Relaxed structures from a DFT study of an adlayer of chd on Ru(0001)

They can include metastable forms and reference structures, such as a clean host or a free molecule. Learned potentials proposed many of the starting structures, and made any amorphous part.

A slab (C12H16Ru100), relaxed in rev-vdW-DF2 with the first 50 atoms held:
128
Lattice="13.5531 0 0 -6.7765 11.7373 0 0 0 25" pbc="T T F"
Ru 0 1.565 6
Ru 2.711 1.565 6
Ru 5.421 1.565 6
Ru 8.132 1.565 6
Ru 10.842 1.565 6
Ru -1.355 3.912 6
Ru 1.355 3.912 6
Ru 4.066 3.912 6
Ru 6.777 3.912 6
Ru 9.487 3.912 6
Ru -2.711 6.26 6
Ru 0 6.26 6
Ru 2.711 6.26 6
Ru 5.421 6.26 6
Ru 8.132 6.26 6
Ru -4.066 8.607 6
Ru -1.355 8.607 6
Ru 1.355 8.607 6
Ru 4.066 8.607 6
Ru 6.776 8.607 6
Ru -5.421 10.955 6
Ru -2.711 10.955 6
Ru 0 10.955 6
Ru 2.711 10.955 6
Ru 5.421 10.955 6
Ru 1.355 0.782 8.138
Ru 4.066 0.782 8.138
Ru 6.777 0.782 8.138
Ru 9.487 0.782 8.138
Ru 12.198 0.782 8.138
Ru 0 3.13 8.138
Ru 2.711 3.13 8.138
Ru 5.421 3.13 8.138
Ru 8.132 3.13 8.138
Ru 10.843 3.13 8.138
Ru -1.355 5.477 8.138
Ru 1.355 5.477 8.138
Ru 4.066 5.477 8.138
Ru 6.777 5.477 8.138
Ru 9.487 5.477 8.138
Ru -2.711 7.825 8.138
Ru 0 7.825 8.138
Ru 2.711 7.825 8.138
Ru 5.421 7.825 8.138
Ru 8.132 7.825 8.138
Ru -4.066 10.172 8.138
Ru -1.355 10.172 8.138
Ru 1.355 10.172 8.138
Ru 4.066 10.172 8.138
Ru 6.777 10.172 8.138
Ru 6.781 3.917 10.249
Ru -0.007 1.555 10.28
Ru 2.705 1.558 10.284
Ru 5.416 1.569 10.265
Ru 8.111 1.557 10.298
Ru 10.833 1.562 10.255
Ru -1.352 3.908 10.266
Ru 1.354 3.912 10.286
Ru 4.075 3.908 10.271
Ru 9.496 3.916 10.276
Ru -2.712 6.258 10.274
Ru -0.001 6.257 10.265
Ru 2.707 6.26 10.278
Ru 5.423 6.256 10.275
Ru 8.13 6.261 10.279
Ru -4.065 8.603 10.265
Ru -1.354 8.601 10.273
Ru 1.362 8.605 10.269
Ru 4.066 8.61 10.269
Ru 6.779 8.598 10.266
Ru -2.71 10.948 10.278
Ru -5.422 10.954 10.274
Ru 0.003 10.962 10.284
Ru 2.715 10.958 10.256
Ru 5.415 10.956 10.282
Ru 1.386 0.797 12.335
Ru 9.504 0.79 12.333
Ru 0.011 3.139 12.335
Ru 2.678 3.155 12.326
Ru 8.158 3.152 12.334
Ru 10.858 3.176 12.315
Ru -1.349 5.472 12.335
Ru 1.355 5.476 12.341
Ru 4.043 5.501 12.326
Ru 6.781 5.498 12.326
Ru 9.503 5.486 12.334
Ru -2.721 7.823 12.341
Ru 0.01 7.82 12.334
Ru 2.684 7.8 12.334
Ru 5.414 7.78 12.323
Ru 8.151 7.8 12.332
Ru -1.342 10.1 12.323
Ru 1.346 10.137 12.323
Ru -4.042 10.157 12.329
Ru 6.82 10.157 12.339
Ru 4.03 0.726 12.364
Ru 6.77 0.742 12.438
Ru 12.2 0.808 12.427
Ru 5.407 3.182 12.458
Ru 4.105 10.115 12.456
H 7.132 9.967 14.178
C 5.327 1.154 14.289
H 8.292 3.194 14.271
H 4.479 0.428 14.421
C 10.885 0.35 14.367
H 10.048 1.065 14.503
C 5.004 2.566 14.492
C 4.876 9.728 14.55
C 3.804 10.675 14.534
C 6.654 0.674 14.622
C 12.222 0.842 14.597
C 6.061 3.524 14.579
H 3.991 2.82 14.819
H 12.293 1.893 14.9
H 5.778 4.524 14.918
H 4.62 8.719 14.887
C 6.271 10.192 14.92
H 2.806 10.391 14.88
H -0.065 11.357 14.916
C 7.438 3.061 15.021
H 0.634 0.262 15.288
C 6.366 11.653 15.362
C 7.449 1.613 15.507
H 8.48 1.257 15.643
H 6.647 9.528 15.722
H 7.799 3.739 15.816
H 6.087 11.708 16.435
H 6.984 1.593 16.515

A slab (C18H24Ru100), relaxed in rev-vdW-DF2 with the first 50 atoms held:
142
Lattice="13.5531 0 0 -6.7765 11.7373 0 0 0 25" pbc="T T F"
Ru 0 1.565 6
Ru 2.711 1.565 6
Ru 5.421 1.565 6
Ru 8.132 1.565 6
Ru 10.842 1.565 6
Ru -1.355 3.912 6
Ru 1.355 3.912 6
Ru 4.066 3.912 6
Ru 6.777 3.912 6
Ru 9.487 3.912 6
Ru -2.711 6.26 6
Ru 0 6.26 6
Ru 2.711 6.26 6
Ru 5.421 6.26 6
Ru 8.132 6.26 6
Ru -4.066 8.607 6
Ru -1.355 8.607 6
Ru 1.355 8.607 6
Ru 4.066 8.607 6
Ru 6.776 8.607 6
Ru -5.421 10.955 6
Ru -2.711 10.955 6
Ru 0 10.955 6
Ru 2.711 10.955 6
Ru 5.421 10.955 6
Ru 1.355 0.782 8.138
Ru 4.066 0.782 8.138
Ru 6.777 0.782 8.138
Ru 9.487 0.782 8.138
Ru 12.198 0.782 8.138
Ru 0 3.13 8.138
Ru 2.711 3.13 8.138
Ru 5.421 3.13 8.138
Ru 8.132 3.13 8.138
Ru 10.843 3.13 8.138
Ru -1.355 5.477 8.138
Ru 1.355 5.477 8.138
Ru 4.066 5.477 8.138
Ru 6.777 5.477 8.138
Ru 9.487 5.477 8.138
Ru -2.711 7.825 8.138
Ru 0 7.825 8.138
Ru 2.711 7.825 8.138
Ru 5.421 7.825 8.138
Ru 8.132 7.825 8.138
Ru -4.066 10.172 8.138
Ru -1.355 10.172 8.138
Ru 1.355 10.172 8.138
Ru 4.066 10.172 8.138
Ru 6.777 10.172 8.138
Ru -0.003 1.561 10.277
Ru 2.708 1.561 10.267
Ru 5.415 1.568 10.266
Ru 8.14 1.56 10.262
Ru 10.847 1.568 10.267
Ru -1.361 3.916 10.266
Ru 1.354 3.912 10.303
Ru 4.07 3.911 10.278
Ru 6.772 3.918 10.278
Ru 9.493 3.915 10.277
Ru -2.709 6.26 10.262
Ru -0.002 6.266 10.277
Ru 2.715 6.263 10.267
Ru 5.419 6.257 10.261
Ru 8.126 6.263 10.277
Ru -4.067 8.603 10.277
Ru -1.357 8.603 10.277
Ru 1.354 8.602 10.266
Ru 4.066 8.601 10.276
Ru 6.781 8.609 10.278
Ru -5.424 10.958 10.261
Ru -2.718 10.959 10.277
Ru -0.001 10.966 10.262
Ru 2.7 10.95 10.262
Ru 5.427 10.956 10.277
Ru 1.378 0.757 12.325
Ru 0.004 3.132 12.34
Ru 2.705 3.133 12.341
Ru 8.126 3.179 12.311
Ru -1.39 5.472 12.324
Ru 1.355 5.472 12.339
Ru 4.077 5.509 12.325
Ru 6.783 5.514 12.332
Ru 9.478 5.497 12.334
Ru -2.745 7.813 12.331
Ru 5.444 7.823 12.334
Ru 8.135 7.824 12.347
Ru -1.397 10.143 12.311
Ru 6.805 10.144 12.332
Ru -4.081 10.157 12.333
Ru 4.114 10.153 12.312
Ru 4.069 0.729 12.377
Ru 6.738 0.775 12.372
Ru 9.497 0.819 12.371
Ru 12.238 0.769 12.398
Ru 5.41 3.17 12.399
Ru 10.795 3.155 12.377
Ru -0.031 7.797 12.399
Ru 2.757 7.851 12.376
Ru 1.385 10.142 12.374
C 6.092 0.925 14.449
C 9.959 1.299 14.447
H -0.195 2.921 14.369
H 2.991 3.063 14.37
H 1.26 5.746 14.365
C 1.587 9.497 14.449
C 11.109 0.416 14.487
C 4.662 0.494 14.466
C 6.284 2.361 14.491
C 10.299 2.754 14.466
C 2.668 8.465 14.468
C 0.243 8.956 14.488
C 12.454 0.904 14.578
C 5.189 3.284 14.58
C -0.021 7.548 14.577
H 7.289 2.741 14.719
H 9.423 3.37 14.73
H 3.644 8.906 14.734
H -0.583 9.642 14.719
H 4.16 11.092 14.715
H -2.213 11.164 14.73
H 13.196 0.152 14.87
H 5.47 4.302 14.873
H -1.045 7.292 14.872
H 6.832 0.324 15
H 9.07 0.958 15
H 1.745 10.436 15.002
C -0.827 2.306 15.089
C 3.839 2.82 15.091
C 1.049 6.602 15.087
H 2.755 0.964 15.409
C 3.795 1.329 15.412
C 11.455 3.087 15.412
H -1.895 4.17 15.412
H 3.197 6.575 15.412
C 2.367 7.3 15.413
H -0.165 2.25 15.974
H 3.557 3.421 15.976
H 0.664 6.056 15.97
H 4.186 1.187 16.442
H 11.137 2.816 16.442
H 2.293 7.709 16.443

A slab (C18H24Ru100), relaxed in rev-vdW-DF2 with the first 50 atoms held:
142
Lattice="13.5531 0 0 -6.7765 11.7373 0 0 0 25" pbc="T T F"
Ru 0 1.565 6
Ru 2.711 1.565 6
Ru 5.421 1.565 6
Ru 8.132 1.565 6
Ru 10.842 1.565 6
Ru -1.355 3.912 6
Ru 1.355 3.912 6
Ru 4.066 3.912 6
Ru 6.777 3.912 6
Ru 9.487 3.912 6
Ru -2.711 6.26 6
Ru 0 6.26 6
Ru 2.711 6.26 6
Ru 5.421 6.26 6
Ru 8.132 6.26 6
Ru -4.066 8.607 6
Ru -1.355 8.607 6
Ru 1.355 8.607 6
Ru 4.066 8.607 6
Ru 6.776 8.607 6
Ru -5.421 10.955 6
Ru -2.711 10.955 6
Ru 0 10.955 6
Ru 2.711 10.955 6
Ru 5.421 10.955 6
Ru 1.355 0.782 8.138
Ru 4.066 0.782 8.138
Ru 6.777 0.782 8.138
Ru 9.487 0.782 8.138
Ru 12.198 0.782 8.138
Ru 0 3.13 8.138
Ru 2.711 3.13 8.138
Ru 5.421 3.13 8.138
Ru 8.132 3.13 8.138
Ru 10.843 3.13 8.138
Ru -1.355 5.477 8.138
Ru 1.355 5.477 8.138
Ru 4.066 5.477 8.138
Ru 6.777 5.477 8.138
Ru 9.487 5.477 8.138
Ru -2.711 7.825 8.138
Ru 0 7.825 8.138
Ru 2.711 7.825 8.138
Ru 5.421 7.825 8.138
Ru 8.132 7.825 8.138
Ru -4.066 10.172 8.138
Ru -1.355 10.172 8.138
Ru 1.355 10.172 8.138
Ru 4.066 10.172 8.138
Ru 6.777 10.172 8.138
Ru 0.021 1.554 10.279
Ru 2.706 1.562 10.282
Ru 5.433 1.567 10.272
Ru 8.13 1.573 10.252
Ru 10.845 1.569 10.284
Ru -1.358 3.906 10.258
Ru 1.353 3.914 10.252
Ru 4.068 3.917 10.276
Ru 6.783 3.919 10.251
Ru 9.493 3.92 10.264
Ru -2.71 6.249 10.282
Ru -0.007 6.254 10.283
Ru 2.711 6.257 10.281
Ru 5.416 6.263 10.275
Ru 8.135 6.266 10.279
Ru -4.075 8.615 10.27
Ru -1.35 8.608 10.28
Ru 1.353 8.614 10.283
Ru 4.068 8.614 10.261
Ru 6.775 8.616 10.287
Ru -5.418 10.943 10.262
Ru 2.696 10.944 10.29
Ru 5.416 10.949 10.255
Ru -2.71 10.956 10.274
Ru -0.005 10.964 10.26
Ru 4.096 0.841 12.305
Ru 9.495 0.808 12.317
Ru 12.193 0.789 12.315
Ru 0.05 3.128 12.309
Ru 8.11 3.149 12.307
Ru 10.861 3.138 12.337
Ru 2.73 3.15 12.33
Ru 5.415 3.161 12.325
Ru 1.381 5.471 12.332
Ru 4.069 5.478 12.347
Ru 6.742 5.474 12.326
Ru 0.031 7.779 12.317
Ru 2.722 7.801 12.332
Ru 5.403 7.8 12.333
Ru 8.092 7.804 12.316
Ru -2.697 7.851 12.323
Ru 4.067 10.141 12.32
Ru -4.013 10.187 12.345
Ru -1.357 10.153 12.342
Ru 1.406 0.792 12.445
Ru -1.328 5.457 12.435
Ru 1.348 10.131 12.443
Ru 6.779 0.845 12.482
Ru 9.458 5.534 12.47
Ru 6.736 10.148 12.48
H 9.694 0.919 14.234
H -2.75 8.111 14.233
H 12.024 0.891 14.251
C -0.003 10.488 14.337
C -4.978 11.187 14.332
C -2.41 4.468 14.374
C 6.429 0.161 14.515
H 11.342 3.382 14.52
C 9.767 4.909 14.533
H -0.828 9.755 14.486
C 7.529 10.181 14.509
H -3.926 10.839 14.468
C 1.519 0.84 14.616
C 7.469 1.14 14.593
C -1.32 5.39 14.608
C 9.477 6.31 14.58
C 1.344 10.038 14.615
C 6.163 10.592 14.602
H 9.018 4.176 14.85
H 5.423 0.402 14.87
H 2.381 1.456 14.898
H -0.368 4.928 14.898
H 8.47 6.573 14.92
H 1.447 8.985 14.905
H 7.827 9.186 14.855
C 12.617 0.281 15.014
C 8.869 0.709 14.998
H 7.166 2.126 14.958
C -2.984 7.282 14.99
H 5.463 9.834 14.967
C 0.278 1.109 15.438
H 0.03 2.184 15.412
C -1.673 6.62 15.418
H -0.848 7.351 15.381
H 3.248 10.653 15.412
C 2.197 10.983 15.432
H 11.881 0.253 15.84
H 9.217 1.371 15.814
H -3.37 7.917 15.811
H 0.511 0.865 16.496
H -1.775 6.31 16.479
H 1.864 10.913 16.489

A slab (C18H24Ru100), relaxed in rev-vdW-DF2 with the first 50 atoms held:
142
Lattice="13.5531 0 0 -6.7765 11.7373 0 0 0 25" pbc="T T F"
Ru 0 1.565 6
Ru 2.711 1.565 6
Ru 5.421 1.565 6
Ru 8.132 1.565 6
Ru 10.842 1.565 6
Ru -1.355 3.912 6
Ru 1.355 3.912 6
Ru 4.066 3.912 6
Ru 6.777 3.912 6
Ru 9.487 3.912 6
Ru -2.711 6.26 6
Ru 0 6.26 6
Ru 2.711 6.26 6
Ru 5.421 6.26 6
Ru 8.132 6.26 6
Ru -4.066 8.607 6
Ru -1.355 8.607 6
Ru 1.355 8.607 6
Ru 4.066 8.607 6
Ru 6.776 8.607 6
Ru -5.421 10.955 6
Ru -2.711 10.955 6
Ru 0 10.955 6
Ru 2.711 10.955 6
Ru 5.421 10.955 6
Ru 1.355 0.782 8.138
Ru 4.066 0.782 8.138
Ru 6.777 0.782 8.138
Ru 9.487 0.782 8.138
Ru 12.198 0.782 8.138
Ru 0 3.13 8.138
Ru 2.711 3.13 8.138
Ru 5.421 3.13 8.138
Ru 8.132 3.13 8.138
Ru 10.843 3.13 8.138
Ru -1.355 5.477 8.138
Ru 1.355 5.477 8.138
Ru 4.066 5.477 8.138
Ru 6.777 5.477 8.138
Ru 9.487 5.477 8.138
Ru -2.711 7.825 8.138
Ru 0 7.825 8.138
Ru 2.711 7.825 8.138
Ru 5.421 7.825 8.138
Ru 8.132 7.825 8.138
Ru -4.066 10.172 8.138
Ru -1.355 10.172 8.138
Ru 1.355 10.172 8.138
Ru 4.066 10.172 8.138
Ru 6.777 10.172 8.138
Ru 0.002 1.559 10.282
Ru 2.726 1.556 10.29
Ru 5.429 1.575 10.27
Ru 8.136 1.56 10.278
Ru 10.847 1.567 10.265
Ru -1.362 3.914 10.263
Ru 1.347 3.913 10.297
Ru 4.064 3.913 10.254
Ru 6.761 3.916 10.288
Ru 9.489 3.914 10.273
Ru -2.707 6.259 10.258
Ru -0.002 6.265 10.274
Ru 2.718 6.262 10.265
Ru 5.42 6.253 10.262
Ru 8.127 6.262 10.275
Ru -4.068 8.604 10.281
Ru -1.359 8.607 10.268
Ru 1.355 8.6 10.264
Ru 4.065 8.601 10.277
Ru 6.782 8.61 10.277
Ru 2.704 10.946 10.259
Ru -5.422 10.958 10.259
Ru -2.716 10.965 10.29
Ru -0.001 10.96 10.257
Ru 5.427 10.955 10.277
Ru 6.787 0.749 12.343
Ru 1.368 0.756 12.325
Ru -0.008 3.137 12.336
Ru 2.696 3.142 12.331
Ru 8.125 3.181 12.313
Ru -1.391 5.468 12.321
Ru 1.346 5.478 12.333
Ru 4.088 5.504 12.322
Ru 6.789 5.507 12.334
Ru 9.483 5.5 12.331
Ru -2.747 7.812 12.328
Ru 5.446 7.822 12.332
Ru 8.131 7.825 12.347
Ru -4.072 10.148 12.336
Ru -1.388 10.126 12.307
Ru 4.117 10.15 12.313
Ru 6.806 10.145 12.332
Ru 9.489 0.811 12.362
Ru 12.235 0.777 12.403
Ru 10.784 3.154 12.377
Ru -0.035 7.8 12.401
Ru 2.754 7.848 12.372
Ru 1.377 10.143 12.37
Ru 4.086 0.736 12.451
Ru 5.422 3.178 12.476
H 2.476 3.287 14.233
C 5.396 1.072 14.349
C 9.905 1.268 14.442
C 10.205 2.731 14.444
H -0.296 2.975 14.39
H 1.303 5.736 14.351
C 1.537 9.491 14.443
H 6.216 0.336 14.504
C 11.076 0.413 14.483
C 5.75 2.484 14.516
C 2.643 8.485 14.459
C 0.204 8.913 14.484
C 4.044 0.638 14.624
C 12.409 0.938 14.583
C 4.718 3.47 14.59
C -0.024 7.501 14.579
H 9.302 3.32 14.692
H 3.607 8.952 14.724
H -0.643 9.579 14.712
H 4.153 11.087 14.716
H 13.164 0.204 14.889
H 6.756 2.718 14.877
H 5.026 4.456 14.949
H -1.039 7.213 14.871
H -2.853 11.326 14.916
H 9.026 0.908 14.999
C 3.311 3.057 14.986
H 1.669 10.426 15.011
C -0.919 2.346 15.104
C 1.073 6.582 15.08
H 2.125 1.282 15.373
C 3.181 1.595 15.419
C 11.339 3.1 15.406
H -2.037 4.188 15.401
H 3.223 6.611 15.403
C 2.373 7.313 15.405
H 2.972 3.723 15.803
H -0.278 2.303 16.006
H 0.705 6.021 15.961
H 11.014 2.828 16.433
H 2.29 7.72 16.435
H 3.487 1.521 16.483

A slab (C18H24Ru100), relaxed in rev-vdW-DF2 with the first 50 atoms held:
142
Lattice="13.5531 0 0 -6.7765 11.7373 0 0 0 25" pbc="T T F"
Ru 0 1.565 6
Ru 2.711 1.565 6
Ru 5.421 1.565 6
Ru 8.132 1.565 6
Ru 10.842 1.565 6
Ru -1.355 3.912 6
Ru 1.355 3.912 6
Ru 4.066 3.912 6
Ru 6.777 3.912 6
Ru 9.487 3.912 6
Ru -2.711 6.26 6
Ru 0 6.26 6
Ru 2.711 6.26 6
Ru 5.421 6.26 6
Ru 8.132 6.26 6
Ru -4.066 8.607 6
Ru -1.355 8.607 6
Ru 1.355 8.607 6
Ru 4.066 8.607 6
Ru 6.776 8.607 6
Ru -5.421 10.955 6
Ru -2.711 10.955 6
Ru 0 10.955 6
Ru 2.711 10.955 6
Ru 5.421 10.955 6
Ru 1.355 0.782 8.138
Ru 4.066 0.782 8.138
Ru 6.777 0.782 8.138
Ru 9.487 0.782 8.138
Ru 12.198 0.782 8.138
Ru 0 3.13 8.138
Ru 2.711 3.13 8.138
Ru 5.421 3.13 8.138
Ru 8.132 3.13 8.138
Ru 10.843 3.13 8.138
Ru -1.355 5.477 8.138
Ru 1.355 5.477 8.138
Ru 4.066 5.477 8.138
Ru 6.777 5.477 8.138
Ru 9.487 5.477 8.138
Ru -2.711 7.825 8.138
Ru 0 7.825 8.138
Ru 2.711 7.825 8.138
Ru 5.421 7.825 8.138
Ru 8.132 7.825 8.138
Ru -4.066 10.172 8.138
Ru -1.355 10.172 8.138
Ru 1.355 10.172 8.138
Ru 4.066 10.172 8.138
Ru 6.777 10.172 8.138
Ru 0.003 1.56 10.279
Ru 2.731 1.555 10.289
Ru 5.432 1.573 10.268
Ru 8.136 1.564 10.277
Ru 10.848 1.57 10.261
Ru -1.362 3.916 10.262
Ru 1.349 3.907 10.292
Ru 4.064 3.922 10.254
Ru 6.761 3.914 10.289
Ru 9.488 3.912 10.274
Ru -2.705 6.259 10.258
Ru -0.003 6.26 10.251
Ru 2.714 6.28 10.291
Ru 5.419 6.256 10.261
Ru 8.126 6.262 10.274
Ru -4.068 8.604 10.278
Ru -1.352 8.598 10.273
Ru 1.343 8.607 10.264
Ru 4.059 8.599 10.29
Ru 6.781 8.608 10.28
Ru 2.709 10.949 10.256
Ru -5.421 10.96 10.255
Ru -2.712 10.963 10.283
Ru 0.002 10.957 10.275
Ru 5.424 10.951 10.267
Ru 1.371 0.755 12.321
Ru -0.008 3.126 12.33
Ru 2.697 3.133 12.325
Ru 8.126 3.185 12.315
Ru -1.39 5.479 12.318
Ru 1.34 5.467 12.323
Ru 4.094 5.494 12.322
Ru 6.791 5.508 12.335
Ru 9.482 5.499 12.33
Ru -2.741 7.819 12.328
Ru 5.449 7.831 12.336
Ru 8.132 7.824 12.347
Ru -1.39 10.123 12.305
Ru 6.809 10.146 12.328
Ru -4.073 10.151 12.332
Ru 1.369 10.195 12.34
Ru 4.129 10.164 12.309
Ru 4.09 0.733 12.444
Ru 6.796 0.727 12.351
Ru 9.496 0.808 12.36
Ru 12.236 0.771 12.4
Ru 10.79 3.154 12.376
Ru 2.739 7.856 12.443
Ru 5.417 3.184 12.484
Ru -0.05 7.802 12.475
H 2.473 3.182 14.243
H 1.342 5.25 14.237
C 5.449 1.1 14.33
C 1.761 8.866 14.329
C 9.93 1.235 14.44
C 10.214 2.702 14.441
H -0.292 2.975 14.38
H 6.295 0.381 14.46
C 11.112 0.393 14.476
C 5.766 2.515 14.519
C 0.365 8.458 14.51
H 1.981 9.948 14.48
C 4.117 0.614 14.616
C 12.438 0.931 14.579
C 4.702 3.467 14.596
C 0.036 7.069 14.592
C 2.82 7.921 14.615
H 9.305 3.28 14.694
H 4.205 11.06 14.702
H 13.205 0.207 14.88
H 6.766 2.774 14.88
H -0.971 6.837 14.95
H 3.785 8.354 14.905
H -0.347 9.211 14.86
H -2.737 11.296 14.898
H 9.06 0.866 15.005
C 3.312 3.002 15.001
H 4.981 4.461 14.96
C 1.107 6.071 14.998
C -0.904 2.342 15.099
H 2.192 1.188 15.404
C 3.238 1.536 15.433
C 11.345 3.082 15.403
H -2.043 4.172 15.399
H 3.233 5.97 15.431
C 2.422 6.715 15.438
H 2.951 3.65 15.821
H 0.703 5.437 15.81
H -0.259 2.308 15.998
H 11.025 2.805 16.43
H 3.566 1.47 16.491
H 2.307 7.046 16.491

A slab (C24H32Ru100), relaxed in rev-vdW-DF2 with the first 50 atoms held:
156
Lattice="13.5531 0 0 -6.7765 11.7373 0 0 0 25" pbc="T T F"
Ru 0 1.565 6
Ru 2.711 1.565 6
Ru 5.421 1.565 6
Ru 8.132 1.565 6
Ru 10.842 1.565 6
Ru -1.355 3.912 6
Ru 1.355 3.912 6
Ru 4.066 3.912 6
Ru 6.777 3.912 6
Ru 9.487 3.912 6
Ru -2.711 6.26 6
Ru 0 6.26 6
Ru 2.711 6.26 6
Ru 5.421 6.26 6
Ru 8.132 6.26 6
Ru -4.066 8.607 6
Ru -1.355 8.607 6
Ru 1.355 8.607 6
Ru 4.066 8.607 6
Ru 6.776 8.607 6
Ru -5.421 10.955 6
Ru -2.711 10.955 6
Ru 0 10.955 6
Ru 2.711 10.955 6
Ru 5.421 10.955 6
Ru 1.355 0.782 8.138
Ru 4.066 0.782 8.138
Ru 6.777 0.782 8.138
Ru 9.487 0.782 8.138
Ru 12.198 0.782 8.138
Ru 0 3.13 8.138
Ru 2.711 3.13 8.138
Ru 5.421 3.13 8.138
Ru 8.132 3.13 8.138
Ru 10.843 3.13 8.138
Ru -1.355 5.477 8.138
Ru 1.355 5.477 8.138
Ru 4.066 5.477 8.138
Ru 6.777 5.477 8.138
Ru 9.487 5.477 8.138
Ru -2.711 7.825 8.138
Ru 0 7.825 8.138
Ru 2.711 7.825 8.138
Ru 5.421 7.825 8.138
Ru 8.132 7.825 8.138
Ru -4.066 10.172 8.138
Ru -1.355 10.172 8.138
Ru 1.355 10.172 8.138
Ru 4.066 10.172 8.138
Ru 6.777 10.172 8.138
Ru 1.355 3.919 10.236
Ru 0.008 1.561 10.274
Ru 2.713 1.565 10.263
Ru 5.427 1.566 10.284
Ru 8.13 1.555 10.271
Ru 10.849 1.56 10.284
Ru -1.353 3.916 10.27
Ru 4.074 3.915 10.257
Ru 6.769 3.921 10.264
Ru 9.487 3.913 10.25
Ru -2.705 6.266 10.268
Ru -0.002 6.255 10.273
Ru 2.725 6.258 10.287
Ru 5.422 6.257 10.29
Ru 8.135 6.251 10.287
Ru -4.061 8.61 10.275
Ru -1.362 8.611 10.258
Ru 1.362 8.608 10.294
Ru 4.058 8.607 10.282
Ru 6.77 8.622 10.279
Ru -5.434 10.956 10.265
Ru -2.704 10.96 10.261
Ru -0.001 10.951 10.255
Ru 2.703 10.963 10.275
Ru 5.423 10.954 10.272
Ru 4.082 0.803 12.323
Ru 12.201 0.806 12.334
Ru 0.022 3.129 12.303
Ru 5.395 3.132 12.337
Ru 8.13 3.145 12.304
Ru 10.878 3.115 12.317
Ru 2.678 3.15 12.291
Ru 1.37 5.469 12.312
Ru 0.003 7.806 12.323
Ru 2.686 7.803 12.326
Ru 8.127 7.829 12.297
Ru 5.386 7.854 12.344
Ru -4.068 10.186 12.349
Ru -1.377 10.163 12.323
Ru 4.071 10.197 12.34
Ru 1.368 0.829 12.393
Ru 6.793 0.767 12.367
Ru 9.465 0.835 12.371
Ru -1.311 5.45 12.403
Ru 4.046 5.446 12.441
Ru 9.523 5.477 12.361
Ru -2.741 7.828 12.39
Ru 1.37 10.147 12.405
Ru 6.811 10.15 12.399
Ru 6.791 5.544 12.479
H 5.267 8.123 14.238
C 2.346 0.162 14.442
C 7.446 0.675 14.441
H 12.621 0.752 14.442
C 5.07 4.456 14.368
C 10.058 5.817 14.433
H -0.191 7.56 14.385
H 3.804 10.374 14.39
C -4.583 10.457 14.424
C 8.865 1.138 14.457
H 4.903 3.362 14.501
C 6.432 4.94 14.537
C -2.308 4.978 14.458
C -3.211 7.285 14.467
C 7.553 9.986 14.469
C 0.503 10.974 14.487
H 3.36 0.569 14.614
C 1.234 1.049 14.583
C 3.951 5.339 14.607
C -0.988 5.518 14.579
C 6.664 6.351 14.578
C 1.62 10.075 14.583
H 8.926 2.218 14.698
H 11.109 3.9 14.657
H -4.12 7.845 14.741
H 7.524 8.918 14.737
H -0.5 10.581 14.716
H 1.486 2.083 14.843
H -0.206 4.798 14.846
H 7.193 4.235 14.889
H 3.012 4.843 14.883
H 7.646 6.659 14.945
H 1.364 9.06 14.902
H 6.686 1.269 14.97
H 9.214 5.429 15.026
C 5.537 7.288 14.98
H -3.818 9.896 14.981
C -0.78 6.922 15.113
C 2.951 10.579 15.112
C -0.079 0.543 15.152
H 3.399 7.29 15.347
C 9.717 0.333 15.442
C 4.248 6.587 15.407
C -2.085 7.64 15.442
H 10.741 0.728 15.494
H -1.921 8.73 15.479
H 5.694 10.399 15.547
C 6.72 10.789 15.474
H 5.901 7.927 15.806
H -0.115 6.888 15.998
H 3.239 9.988 16.003
H -0.342 1.133 16.05
H 9.272 0.454 16.454
H 4.35 6.297 16.474
H -2.405 7.328 16.46
H 7.187 10.659 16.474
